Relaxed structures from a DFT study of interstitial H in amorphous In-Ga oxide (In:Ga = 1:5)

They can include metastable forms and reference structures, such as a clean host or a free molecule. Learned potentials proposed many of the starting structures, and made any amorphous part.

A periodic cell (Ga60HIn12O108, charge +1), relaxed in r2SCAN:
181
Lattice="12.9709 0 0 0 12.9709 0 0 0 12.9709" pbc="T T T"
O 8.404 0.255 0.031
O 5.834 1.745 0.029
O 7.541 8.232 0.148
O 5.839 10.937 0.076
O 9.205 10.662 0.22
Ga 6.542 12.807 0.162
Ga 3.975 1.238 0.343
Ga 0.216 3.073 0.347
O 12.838 6.229 0.323
Ga 11.876 7.788 0.33
O 6.252 5.268 0.394
O 2.42 7.557 0.384
O 12.812 9.373 0.35
Ga 9.079 1.935 0.572
Ga 4.669 6.251 0.566
O 0.066 11.864 0.564
O 10.203 5.462 0.657
O 2.906 12.826 0.734
Ga 1.168 0.337 0.792
O 1.654 4.212 0.776
O 7.979 3.338 1.026
In 5.898 3.402 1.445
O 11.918 3.68 1.556
Ga 4.99 10.981 1.709
O 0.434 1.665 1.835
O 5.509 12.772 1.813
O 3.863 2.334 1.877
Ga 11.887 5.524 1.89
Ga 0.021 10.505 1.942
Ga 9.573 10.678 2.011
O 4.293 4.957 2.134
O 5.013 7.432 2.077
O 11.305 7.487 2.105
O 9.895 1.771 2.234
Ga 2.773 3.807 2.208
In 8.94 4.788 2.157
In 7.005 8.297 2.24
In 2.736 8.249 2.325
O 3.466 10.213 2.44
Ga 11.751 2.118 2.613
O 11.283 10.707 2.683
O 8.272 6.683 2.822
O 8.928 9.163 2.804
O 6.271 10.191 2.822
O 0.875 9.069 2.878
O 8.706 12.032 2.974
O 0.365 6.048 3.063
O 1 11.744 3.055
O 6.243 2.395 3.219
O 11.497 0.424 3.504
In 4.843 0.918 3.475
O 10.615 5.33 3.491
Ga 9.859 7.623 3.504
Ga 4.747 6.304 3.618
Ga 12.756 7.75 3.623
Ga 9.665 0.495 3.724
O 3.001 6.863 3.82
Ga 2.546 11.082 3.819
Ga 7.258 11.285 3.916
O 2.13 3.947 3.969
O 7.879 4.45 4.02
Ga 0.126 12.924 4.182
O 12.077 2.879 4.309
O 3.56 12.495 4.356
Ga 1.579 5.759 4.535
O 6.252 7.441 4.52
O 11.272 8.403 4.498
O 1.329 1.235 4.582
Ga 7.282 2.853 4.593
Ga 7.599 6.145 4.698
O 6.334 12.7 4.686
O 8.723 1.663 4.827
In 10.996 10.449 4.765
Ga 11.3 4.413 4.906
O 5.05 5.134 5.023
O 3.964 2.074 5.07
Ga 0.826 2.939 5.117
O 9.07 7.101 5.332
O 0.726 7.281 5.259
O 7.826 10.28 5.347
Ga 3.82 3.823 5.502
O 2.185 10.313 5.475
O 12.444 11.802 5.536
O 9.782 12.323 5.577
Ga 2.867 0.69 5.708
O 0.026 4.776 5.675
O 2.589 5.205 6.166
In 6.674 8.801 6.275
Ga 8.085 0.977 6.427
O 6.779 2.391 6.363
O 5.214 10.372 6.438
Ga 5.729 12.151 6.352
O 10.313 4.266 6.527
O 7.737 5.404 6.603
Ga 1.429 8.298 6.574
O 10.266 9.873 6.611
H 7.685 4.444 6.712
O 3.271 8.184 6.709
O 1.607 2.629 6.839
O 12.965 9.446 6.834
Ga 3.499 10.017 6.823
O 1.687 12.795 6.798
Ga 9.614 6.111 6.866
Ga 8.745 10.988 6.913
Ga 0.845 11.149 6.869
Ga 11.143 12.671 6.869
O 4.304 0.088 7.035
O 11.701 1.492 7.018
In 4.225 6.327 6.967
O 11.343 6.81 7.019
Ga 12.889 5.835 7.215
O 7.367 12.453 7.228
Ga 11.384 8.623 7.325
O 4.412 3.833 7.367
O 5.946 7.319 7.544
Ga 10.523 2.753 7.643
O 9.058 1.568 7.875
Ga 5.851 2.871 7.945
O 0.953 7.165 8.023
O 7.753 9.761 7.955
In 0.617 1.091 8.054
O 2.201 10.367 8.086
O 12.535 12.041 8.075
In 2.323 4.091 8.18
O 9.899 11.969 8.241
O 0.13 4.625 8.591
O 9.147 6.701 8.602
O 7.18 3.976 8.741
In 7.163 6.135 8.709
Ga 3.956 0.224 8.854
O 3.36 5.851 8.858
O 5.228 1.598 9.165
O 11.154 8.823 9.164
Ga 8.912 0.274 9.378
O 2.32 0.863 9.35
In 11.532 10.902 9.448
O 10.344 3.172 9.451
Ga 2.062 6.956 9.503
Ga 7.697 10.072 9.726
O 4.016 11.546 9.686
O 12.898 1.823 9.868
Ga 8.506 3.242 9.852
Ga 2.419 10.446 9.979
Ga 10.162 7.507 10.101
O 2.273 3.619 10.203
O 2.638 8.505 10.248
O 7.772 1.616 10.298
Ga 12.669 5.089 10.335
O 8.329 11.686 10.4
O 0.629 10.762 10.482
O 10.318 0.463 10.643
O 10.979 5.851 10.611
O 8.593 8.677 10.627
O 6.094 9.686 10.587
O 6.604 6.51 10.67
Ga 1.699 1.888 10.76
Ga 11.319 2.084 10.788
Ga 5.966 1.697 10.928
O 1.103 6.173 10.907
O 5.605 3.653 11.033
O 8.54 4.499 11.216
Ga 3.759 3.872 11.284
Ga 4.984 11.104 11.301
O 11.049 11.021 11.434
O 5.719 12.853 11.408
Ga 6.462 8.141 11.581
O 12.285 3.828 11.659
Ga 6.818 4.953 11.661
O 3.442 2.081 11.774
O 3.298 10.367 11.828
Ga 9.517 12.09 11.848
Ga 10.357 4.603 12.028
O 10.583 8.046 12.046
Ga 3.258 8.549 11.992
Ga 12.769 10.759 12.096
O 0.773 1.556 12.332
O 10.216 2.64 12.265
O 3.494 5.375 12.306
O 4.862 7.784 12.399
Ga 9.078 8.974 12.436
Ga 1.631 5.898 12.736

A periodic cell (Ga60HIn12O108, charge +1), relaxed in HSE06:
181
Lattice="12.9709 0 0 0 12.9709 0 0 0 12.9709" pbc="T T T"
O 8.393 0.262 0.027
O 5.824 1.755 0.029
O 7.537 8.249 0.138
O 5.826 10.964 0.078
O 9.229 10.665 0.217
Ga 6.529 12.825 0.163
Ga 3.966 1.258 0.341
O 12.839 6.236 0.334
Ga 11.859 7.78 0.336
Ga 0.217 3.072 0.353
O 6.244 5.232 0.372
O 2.429 7.56 0.387
O 12.768 9.377 0.358
Ga 9.088 1.932 0.58
Ga 4.68 6.233 0.569
O 0.089 11.851 0.564
O 10.203 5.445 0.66
O 2.903 12.845 0.721
Ga 1.166 0.34 0.773
O 1.65 4.216 0.788
O 7.993 3.319 1.087
In 5.908 3.39 1.451
O 11.923 3.671 1.56
Ga 5 10.99 1.718
O 0.424 1.651 1.823
O 5.508 12.779 1.823
O 3.864 2.342 1.877
Ga 11.887 5.513 1.894
Ga 0.011 10.506 1.947
Ga 9.576 10.677 2.012
O 4.306 4.956 2.133
O 5.042 7.418 2.072
O 11.296 7.471 2.108
O 9.926 1.719 2.218
Ga 2.784 3.817 2.209
In 8.944 4.802 2.165
In 7.015 8.295 2.228
In 2.736 8.259 2.318
O 3.481 10.21 2.456
Ga 11.761 2.111 2.622
O 11.278 10.723 2.695
O 8.272 6.687 2.82
O 8.931 9.155 2.783
O 6.287 10.186 2.806
O 0.874 9.06 2.851
O 8.708 12.018 2.985
O 0.353 6.044 3.073
O 0.991 11.728 3.077
O 6.214 2.415 3.241
In 4.84 0.922 3.482
O 10.616 5.3 3.482
Ga 9.864 7.633 3.499
O 11.504 0.44 3.552
Ga 4.751 6.309 3.614
Ga 12.76 7.75 3.615
Ga 9.672 0.48 3.723
O 3.003 6.864 3.788
Ga 2.548 11.085 3.822
Ga 7.257 11.274 3.918
O 2.135 3.955 3.967
O 7.877 4.454 4.024
Ga 0.133 12.919 4.2
O 12.1 2.89 4.309
O 3.549 12.509 4.344
Ga 1.583 5.767 4.531
O 6.266 7.441 4.535
O 11.281 8.424 4.476
O 1.328 1.234 4.596
Ga 7.288 2.856 4.59
Ga 7.614 6.152 4.696
O 6.311 12.675 4.678
O 8.701 1.635 4.815
In 11.016 10.455 4.775
Ga 11.316 4.415 4.904
O 5.035 5.151 5.026
O 3.952 2.078 5.081
Ga 0.842 2.946 5.115
O 0.744 7.3 5.238
O 9.106 7.073 5.311
O 7.809 10.268 5.351
Ga 3.824 3.83 5.505
O 2.19 10.326 5.48
O 12.451 11.796 5.552
O 9.794 12.3 5.58
Ga 2.866 0.683 5.707
O 0.029 4.795 5.677
O 2.592 5.208 6.161
In 6.651 8.807 6.283
Ga 8.075 0.981 6.429
O 6.785 2.4 6.364
Ga 5.726 12.141 6.35
O 10.331 4.264 6.527
O 5.204 10.366 6.45
O 7.759 5.412 6.603
Ga 1.423 8.292 6.575
O 10.267 9.861 6.604
H 7.696 4.457 6.719
O 3.263 8.185 6.706
Ga 3.49 10.014 6.824
O 1.681 12.806 6.804
O 1.581 2.648 6.851
Ga 9.629 6.111 6.863
O 0.004 9.447 6.85
Ga 8.749 10.979 6.903
Ga 0.852 11.152 6.885
Ga 11.143 12.661 6.879
O 4.3 0.068 7.035
O 11.696 1.478 7.034
In 4.213 6.332 6.97
O 11.35 6.819 7.025
Ga 12.882 5.829 7.225
O 7.369 12.449 7.205
Ga 11.391 8.629 7.332
O 4.409 3.84 7.366
O 5.945 7.303 7.532
Ga 10.521 2.746 7.638
O 9.062 1.559 7.865
Ga 5.848 2.883 7.943
O 0.951 7.161 8.018
O 7.744 9.768 7.953
In 0.612 1.096 8.056
O 2.21 10.374 8.095
O 12.536 12.035 8.086
In 2.321 4.096 8.174
O 9.903 11.96 8.243
O 0.133 4.641 8.607
O 9.153 6.704 8.597
O 7.177 3.99 8.737
In 7.175 6.145 8.697
Ga 3.945 0.225 8.85
O 3.341 5.856 8.844
O 5.222 1.599 9.149
O 11.158 8.829 9.167
O 2.314 0.873 9.345
Ga 8.919 0.273 9.372
O 10.332 3.166 9.442
Ga 2.047 6.951 9.505
In 11.545 10.897 9.453
Ga 7.698 10.077 9.722
O 4.002 11.56 9.703
Ga 8.5 3.241 9.847
O 12.89 1.819 9.869
Ga 2.419 10.438 9.989
Ga 10.162 7.512 10.103
O 2.284 3.616 10.187
O 7.761 1.618 10.27
Ga 12.661 5.093 10.347
O 2.631 8.493 10.251
O 8.33 11.69 10.393
O 0.631 10.744 10.497
O 10.301 0.477 10.647
O 10.97 5.852 10.616
O 8.602 8.69 10.621
O 6.102 9.693 10.596
O 6.626 6.513 10.657
Ga 1.694 1.897 10.752
Ga 11.311 2.09 10.782
Ga 5.961 1.696 10.909
O 1.102 6.166 10.915
O 5.593 3.649 11.013
O 8.528 4.48 11.222
Ga 3.753 3.873 11.283
Ga 4.982 11.112 11.304
O 11.056 11.052 11.424
O 5.71 12.866 11.411
Ga 6.804 4.948 11.636
Ga 6.46 8.139 11.576
O 12.275 3.828 11.66
O 3.43 2.094 11.776
O 3.311 10.344 11.82
Ga 9.507 12.098 11.842
Ga 10.349 4.597 12.03
Ga 3.269 8.531 11.984
O 10.57 8.043 12.051
Ga 12.759 10.754 12.102
O 0.776 1.569 12.328
O 10.21 2.642 12.263
O 3.489 5.366 12.317
O 4.866 7.755 12.384
Ga 9.075 8.985 12.429
Ga 1.63 5.901 12.746

A periodic cell (Ga60HIn12O108, charge +1), relaxed in r2SCAN:
181
Lattice="12.9709 0 0 0 12.9709 0 0 0 12.9709" pbc="T T T"
O 8.417 0.268 0.032
O 5.856 1.769 0.059
O 5.842 10.972 0.104
Ga 0.25 3.249 0.155
O 7.531 8.235 0.153
O 9.179 10.667 0.223
Ga 6.554 12.834 0.186
O 12.859 6.207 0.324
Ga 11.862 7.754 0.347
Ga 4.022 1.262 0.356
O 6.291 5.248 0.365
O 2.422 7.603 0.364
O 12.751 9.371 0.399
Ga 9.123 1.944 0.541
Ga 4.724 6.245 0.554
O 0.133 11.852 0.601
O 1.719 4.242 0.735
O 10.292 5.351 0.67
O 2.994 12.798 0.698
Ga 1.266 0.292 0.76
O 8.028 3.308 1.077
In 5.951 3.407 1.488
O 12.103 3.562 1.548
Ga 4.996 11.011 1.739
O 3.858 2.327 1.901
Ga 11.909 5.451 1.895
O 5.557 12.79 1.864
Ga 0.026 10.499 1.995
Ga 9.566 10.713 2.001
O 0.67 1.486 2.084
O 4.343 4.962 2.128
O 5.019 7.443 2.064
O 11.307 7.442 2.117
O 10.013 1.698 2.151
Ga 2.817 3.838 2.194
In 8.917 4.838 2.155
In 2.778 8.254 2.316
In 7.024 8.307 2.263
O 3.47 10.233 2.465
Ga 11.815 2.078 2.638
O 8.329 6.738 2.719
O 11.273 10.753 2.682
O 6.277 10.2 2.839
O 0.901 9.046 2.863
O 8.948 9.233 2.876
H 1.173 1.423 2.958
O 0.385 6.019 3.049
O 8.715 12.055 3.007
O 0.961 11.712 3.183
O 6.249 2.447 3.295
O 10.653 5.187 3.426
In 4.905 0.93 3.532
Ga 9.856 7.634 3.496
O 11.51 0.435 3.602
Ga 4.788 6.319 3.622
Ga 12.769 7.728 3.592
Ga 9.662 0.556 3.685
O 3.029 6.858 3.813
O 2.138 3.943 3.943
Ga 2.55 11.068 3.865
Ga 7.268 11.279 3.942
O 7.807 4.523 3.981
O 12.134 2.866 4.307
O 3.568 12.5 4.356
Ga 0.09 12.855 4.368
O 1.327 1.25 4.489
Ga 1.602 5.753 4.523
O 6.28 7.453 4.5
O 11.312 8.41 4.476
Ga 7.301 2.943 4.684
In 10.879 10.404 4.731
O 6.369 12.697 4.747
O 8.757 1.737 4.791
Ga 11.308 4.378 4.907
Ga 7.584 6.129 4.867
O 5.06 5.156 5.042
O 3.937 2.07 5.083
Ga 0.858 2.966 5.143
O 9.164 7.067 5.227
O 0.737 7.272 5.232
O 7.808 10.267 5.376
Ga 3.868 3.821 5.525
O 2.16 10.296 5.511
O 12.29 11.727 5.613
Ga 2.869 0.675 5.715
O 0.041 4.77 5.669
O 9.634 12.411 5.695
O 2.599 5.178 6.162
Ga 8.138 0.864 6.344
O 6.747 2.247 6.339
In 6.626 8.804 6.293
O 5.18 10.378 6.448
Ga 5.715 12.155 6.405
O 10.353 4.236 6.518
O 7.768 5.486 6.63
Ga 1.4 8.277 6.563
O 10.227 9.855 6.601
O 1.514 12.816 6.629
O 3.23 8.196 6.779
O 1.605 2.594 6.85
Ga 9.562 6.078 6.856
O 12.957 9.419 6.906
Ga 3.472 10.027 6.866
Ga 0.8 11.121 6.923
Ga 11.085 12.641 6.934
O 11.686 1.455 7.046
In 4.208 6.333 6.972
O 11.317 6.788 7.016
Ga 8.705 10.963 6.958
O 4.218 0.027 7.051
Ga 12.856 5.811 7.215
Ga 11.345 8.602 7.324
O 7.333 12.433 7.306
O 4.43 3.806 7.376
Ga 10.469 2.721 7.603
O 5.871 7.372 7.581
O 9.035 1.518 7.848
Ga 5.914 2.858 7.902
O 0.941 7.132 8.014
O 7.727 9.726 7.979
In 0.592 1.071 8.073
O 2.2 10.474 8.124
O 12.532 12.038 8.135
In 2.335 4.074 8.183
O 9.886 11.904 8.291
O 0.136 4.6 8.586
In 7.169 6.091 8.59
O 9.159 6.714 8.629
O 7.154 3.946 8.797
Ga 3.968 0.23 8.885
O 3.353 5.832 8.861
O 5.241 1.588 9.145
O 11.137 8.819 9.17
O 2.306 0.847 9.346
Ga 8.857 0.248 9.355
O 10.338 3.143 9.425
Ga 2.078 6.976 9.477
In 11.533 10.875 9.491
Ga 7.668 10.067 9.741
O 4.029 11.564 9.727
Ga 8.505 3.229 9.839
O 12.902 1.74 9.942
Ga 2.427 10.467 10.014
Ga 10.124 7.502 10.09
O 2.25 3.602 10.218
O 2.669 8.521 10.222
O 7.779 1.604 10.312
Ga 12.681 5.147 10.299
O 8.286 11.683 10.416
O 0.633 10.749 10.532
O 10.282 0.434 10.615
O 10.98 5.855 10.605
O 6.638 6.494 10.602
O 6.076 9.685 10.61
Ga 11.272 2.034 10.737
O 8.577 8.688 10.651
Ga 1.697 1.865 10.785
Ga 5.975 1.703 10.907
O 1.116 6.212 10.892
O 5.581 3.632 11.046
O 8.545 4.458 11.236
Ga 3.744 3.873 11.291
Ga 4.995 11.116 11.336
O 5.705 12.883 11.442
Ga 6.497 8.109 11.547
O 11.052 11.036 11.477
O 12.32 3.869 11.596
Ga 6.807 4.95 11.604
O 3.415 2.077 11.794
O 3.308 10.364 11.848
Ga 9.493 12.086 11.841
Ga 10.353 4.604 11.985
Ga 3.303 8.544 11.966
O 10.563 8.019 12.066
Ga 12.763 10.74 12.14
O 10.276 2.638 12.241
O 3.521 5.404 12.283
O 0.784 1.599 12.448
O 4.893 7.762 12.373
Ga 9.072 8.97 12.454
Ga 1.666 5.956 12.719

A periodic cell (Ga60HIn12O108, charge +1), relaxed in HSE06:
181
Lattice="12.9709 0 0 0 12.9709 0 0 0 12.9709" pbc="T T T"
O 8.404 0.276 0.031
O 5.841 1.776 0.065
O 7.527 8.252 0.141
O 5.831 10.997 0.102
Ga 0.251 3.259 0.152
O 9.208 10.672 0.227
Ga 6.538 12.851 0.186
O 6.281 5.217 0.346
O 12.861 6.213 0.334
Ga 4.008 1.281 0.359
O 2.434 7.606 0.366
Ga 11.845 7.744 0.353
O 12.712 9.37 0.404
Ga 9.125 1.946 0.541
Ga 4.732 6.231 0.556
O 0.148 11.835 0.601
Ga 1.257 0.292 0.745
O 1.716 4.25 0.744
O 10.292 5.33 0.676
O 2.985 12.817 0.688
O 8.036 3.297 1.118
In 5.957 3.397 1.491
O 12.117 3.55 1.553
Ga 5.007 11.014 1.744
O 3.85 2.333 1.904
Ga 11.907 5.437 1.899
O 5.549 12.794 1.87
Ga 0.017 10.491 1.995
Ga 9.57 10.709 2.012
O 0.649 1.447 2.094
O 10.029 1.669 2.135
O 4.357 4.957 2.128
O 5.038 7.431 2.059
O 11.296 7.419 2.119
Ga 2.825 3.849 2.196
In 8.921 4.838 2.168
In 7.029 8.298 2.248
In 2.781 8.261 2.311
O 3.484 10.228 2.479
Ga 11.814 2.077 2.648
O 8.323 6.73 2.718
O 11.272 10.757 2.703
O 0.899 9.031 2.837
O 8.942 9.214 2.838
O 6.292 10.191 2.821
H 1.17 1.41 2.946
O 8.715 12.039 3.019
O 0.372 6.01 3.057
O 0.949 11.688 3.199
O 6.223 2.458 3.306
O 10.657 5.139 3.415
In 4.9 0.931 3.536
Ga 9.854 7.645 3.483
O 11.499 0.443 3.623
Ga 4.792 6.323 3.622
Ga 12.773 7.718 3.583
Ga 9.655 0.547 3.67
O 3.028 6.854 3.781
O 2.135 3.947 3.94
Ga 2.552 11.072 3.866
Ga 7.263 11.265 3.945
O 7.805 4.518 3.99
O 12.149 2.862 4.316
O 3.555 12.512 4.346
O 11.32 8.418 4.449
Ga 0.087 12.86 4.355
O 1.324 1.242 4.508
Ga 1.606 5.755 4.518
O 6.29 7.447 4.512
Ga 7.3 2.934 4.678
O 6.343 12.672 4.735
O 8.738 1.711 4.774
In 10.955 10.4 4.754
Ga 11.319 4.371 4.91
Ga 7.601 6.132 4.863
O 5.041 5.17 5.048
O 3.925 2.073 5.089
Ga 0.871 2.967 5.144
O 9.201 7.035 5.201
O 0.751 7.28 5.216
O 7.791 10.254 5.378
Ga 3.871 3.823 5.532
O 2.168 10.313 5.516
O 12.307 11.753 5.628
Ga 2.869 0.668 5.716
O 0.041 4.78 5.671
O 9.635 12.407 5.72
O 2.599 5.176 6.156
Ga 8.151 0.863 6.348
O 6.763 2.254 6.343
In 6.609 8.808 6.304
Ga 5.718 12.149 6.405
O 10.368 4.236 6.521
O 5.176 10.376 6.465
O 7.788 5.513 6.633
Ga 1.397 8.283 6.553
O 10.235 9.851 6.589
O 1.539 12.823 6.672
O 3.226 8.194 6.752
O 1.583 2.612 6.864
Ga 9.577 6.084 6.852
O 12.957 9.43 6.884
Ga 3.468 10.021 6.865
Ga 8.713 10.963 6.941
Ga 0.812 11.132 6.94
Ga 11.085 12.644 6.949
O 4.226 0.023 7.05
In 4.197 6.338 6.969
O 11.323 6.801 7.024
O 11.686 1.45 7.075
Ga 12.858 5.818 7.214
Ga 11.355 8.612 7.337
O 7.338 12.431 7.287
O 4.428 3.808 7.377
Ga 10.473 2.723 7.609
O 5.871 7.355 7.568
O 9.045 1.514 7.847
Ga 5.913 2.863 7.899
O 0.936 7.149 8.005
O 7.729 9.736 7.974
In 0.593 1.078 8.082
O 2.202 10.452 8.129
O 12.534 12.033 8.144
In 2.334 4.08 8.179
O 9.895 11.898 8.3
O 0.144 4.632 8.597
In 7.183 6.101 8.581
O 9.166 6.723 8.628
O 7.153 3.957 8.79
O 3.33 5.841 8.84
Ga 3.955 0.233 8.879
O 5.234 1.589 9.134
O 11.144 8.83 9.176
Ga 8.865 0.248 9.355
O 2.302 0.856 9.353
O 10.328 3.142 9.426
Ga 2.061 6.977 9.474
In 11.538 10.878 9.497
Ga 7.672 10.074 9.735
O 4.011 11.574 9.736
Ga 8.497 3.23 9.834
O 12.899 1.743 9.949
Ga 2.425 10.456 10.022
Ga 10.123 7.51 10.092
O 2.264 3.601 10.202
O 2.664 8.51 10.227
O 7.769 1.606 10.289
Ga 12.673 5.156 10.309
O 8.288 11.688 10.413
O 0.634 10.732 10.545
O 10.267 0.448 10.625
O 10.972 5.859 10.613
O 6.656 6.497 10.593
O 8.587 8.704 10.647
O 6.086 9.693 10.614
Ga 11.266 2.038 10.735
Ga 1.696 1.877 10.785
Ga 5.972 1.701 10.888
O 1.114 6.212 10.897
O 5.573 3.626 11.032
O 8.534 4.443 11.24
Ga 3.742 3.876 11.291
Ga 4.993 11.123 11.332
O 5.696 12.896 11.442
Ga 6.496 8.109 11.54
O 11.058 11.066 11.467
O 12.318 3.876 11.599
Ga 6.798 4.946 11.585
O 3.399 2.097 11.806
O 3.321 10.346 11.839
Ga 9.484 12.093 11.842
Ga 10.343 4.604 11.985
Ga 3.314 8.531 11.96
O 10.55 8.016 12.073
Ga 12.752 10.732 12.144
O 10.274 2.643 12.239
O 3.516 5.399 12.293
O 4.897 7.739 12.36
O 0.783 1.61 12.451
Ga 9.068 8.983 12.451
Ga 1.666 5.963 12.725

A periodic cell (Ga60HIn12O108, charge +1), relaxed in r2SCAN:
181
Lattice="12.9709 0 0 0 12.9709 0 0 0 12.9709" pbc="T T T"
O 8.412 0.301 0.014
O 5.836 1.769 0.039
Ga 0.234 3.312 0.148
O 7.521 8.279 0.131
O 5.928 11 0.059
Ga 6.56 12.875 0.149
O 9.242 10.709 0.241
O 12.865 6.185 0.333
Ga 11.848 7.719 0.328
O 12.81 9.303 0.297
Ga 3.992 1.176 0.388
O 6.29 5.298 0.353
O 2.405 7.631 0.411
Ga 9.109 1.985 0.522
Ga 4.728 6.274 0.546
O 0.109 11.786 0.5
O 2.846 12.722 0.48
O 1.741 4.248 0.749
O 10.291 5.356 0.667
Ga 1.126 0.311 0.797
O 7.995 3.364 0.992
In 5.94 3.416 1.46
O 12.128 3.579 1.567
Ga 5.069 10.983 1.702
O 5.388 12.822 1.757
O 3.791 2.237 1.922
Ga 11.894 5.441 1.912
Ga 0.058 10.424 1.884
Ga 9.613 10.738 2.044
O 4.357 4.901 2.125
O 5.012 7.42 2.07
O 11.318 7.427 2.109
O 0.437 1.218 2.212
O 9.922 1.819 2.175
Ga 2.805 3.784 2.224
In 8.919 4.817 2.16
In 7.034 8.285 2.249
In 2.804 8.239 2.374
O 3.504 10.228 2.387
Ga 11.764 2.073 2.606
O 8.348 6.732 2.72
O 11.344 10.685 2.657
O 0.896 8.989 2.844
O 8.937 9.224 2.794
O 6.302 10.199 2.82
O 1.012 11.633 3.037
O 8.697 12.085 2.973
O 0.387 5.973 3.066
O 6.258 2.419 3.248
O 10.643 5.164 3.438
In 4.882 0.944 3.534
Ga 9.847 7.685 3.485
O 11.383 0.41 3.58
Ga 4.797 6.268 3.626
Ga 12.778 7.666 3.585
Ga 9.588 0.604 3.698
O 3.029 6.8 3.808
Ga 2.592 11.102 3.779
Ga 0.182 0.091 3.893
O 7.73 4.544 3.946
Ga 7.296 11.278 3.929
O 2.168 3.914 3.991
O 12.138 2.834 4.306
O 3.573 12.511 4.357
Ga 1.601 5.711 4.546
O 6.275 7.443 4.485
O 11.333 8.37 4.463
Ga 7.236 2.969 4.68
O 6.359 12.687 4.695
O 1.344 1.196 4.752
O 8.723 1.819 4.792
In 11.348 10.39 4.752
Ga 11.323 4.348 4.91
Ga 7.602 6.145 4.852
O 3.981 2.062 5.146
O 5.041 5.132 5.066
Ga 0.846 2.918 5.191
O 9.15 7.129 5.229
O 0.734 7.23 5.282
O 2.2 10.339 5.421
O 7.828 10.29 5.361
O 12.493 11.965 5.473
Ga 3.82 3.814 5.561
O 0.044 4.757 5.68
O 9.624 12.554 5.715
Ga 2.893 0.66 5.763
O 2.583 5.205 6.197
In 6.694 8.809 6.291
Ga 8.188 0.952 6.378
O 6.731 2.279 6.353
Ga 5.789 12.177 6.394
O 10.362 4.279 6.524
Ga 1.429 8.364 6.52
O 10.33 9.993 6.517
O 5.244 10.394 6.456
O 7.79 5.506 6.619
O 3.276 8.194 6.596
O 12.916 9.505 6.626
Ga 3.525 10.017 6.737
Ga 9.583 6.116 6.845
Ga 0.833 11.216 6.78
Ga 11.16 12.741 6.808
O 1.614 2.655 6.936
Ga 8.777 11.04 6.879
In 4.229 6.35 6.955
O 11.329 6.848 7.008
O 1.802 12.774 6.959
O 4.336 0.052 7.084
O 11.729 1.538 7.085
Ga 12.923 5.935 7.152
Ga 11.357 8.666 7.278
O 7.387 12.482 7.295
O 4.42 3.87 7.418
Ga 10.507 2.79 7.636
O 5.891 7.402 7.578
O 9.032 1.634 7.895
Ga 5.888 2.881 7.911
O 7.831 9.767 7.935
O 0.934 7.324 8.03
O 2.156 10.274 7.978
O 12.535 12.052 8.03
In 0.636 1.099 8.108
In 2.33 4.153 8.237
O 9.908 12.002 8.251
O 0.186 4.765 8.58
In 7.179 6.105 8.58
O 9.161 6.759 8.614
O 7.135 3.971 8.808
Ga 3.945 0.243 8.884
O 3.332 5.958 8.862
O 11.136 8.887 9.116
O 5.213 1.621 9.168
Ga 8.869 0.287 9.344
In 11.464 10.972 9.399
O 2.322 0.848 9.455
O 10.363 3.199 9.458
Ga 2.072 7.102 9.493
Ga 7.713 10.094 9.693
Ga 8.51 3.246 9.814
Ga 2.327 10.491 9.804
O 3.921 11.527 9.768
O 12.92 1.768 9.969
Ga 10.13 7.559 10.063
O 7.776 1.631 10.323
O 2.255 3.648 10.269
Ga 12.695 5.242 10.299
O 2.686 8.665 10.312
O 8.289 11.711 10.402
O 6.082 9.711 10.545
O 0.627 10.787 10.457
O 10.29 0.457 10.624
O 10.988 5.924 10.598
O 6.629 6.528 10.596
O 8.584 8.731 10.646
Ga 11.285 2.062 10.746
Ga 1.71 1.899 10.848
Ga 5.968 1.753 10.909
O 1.124 6.327 10.912
O 5.578 3.672 11.071
O 8.557 4.494 11.207
Ga 5.081 11.146 11.272
Ga 3.745 3.892 11.352
O 11.021 11.008 11.395
O 5.688 12.907 11.394
Ga 6.494 8.141 11.527
O 12.329 3.942 11.58
Ga 6.827 4.983 11.602
Ga 9.498 12.103 11.837
O 3.407 2.115 11.872
Ga 10.36 4.641 11.963
O 10.551 8.044 12.064
Ga 3.259 8.592 12.058
O 3.374 10.469 12.123
Ga 12.717 10.692 12.051
O 10.299 2.669 12.247
O 3.519 5.463 12.291
O 4.881 7.85 12.383
O 0.757 1.656 12.489
Ga 9.076 9.019 12.462
Ga 1.67 5.975 12.739
H 3.039 11.209 12.724
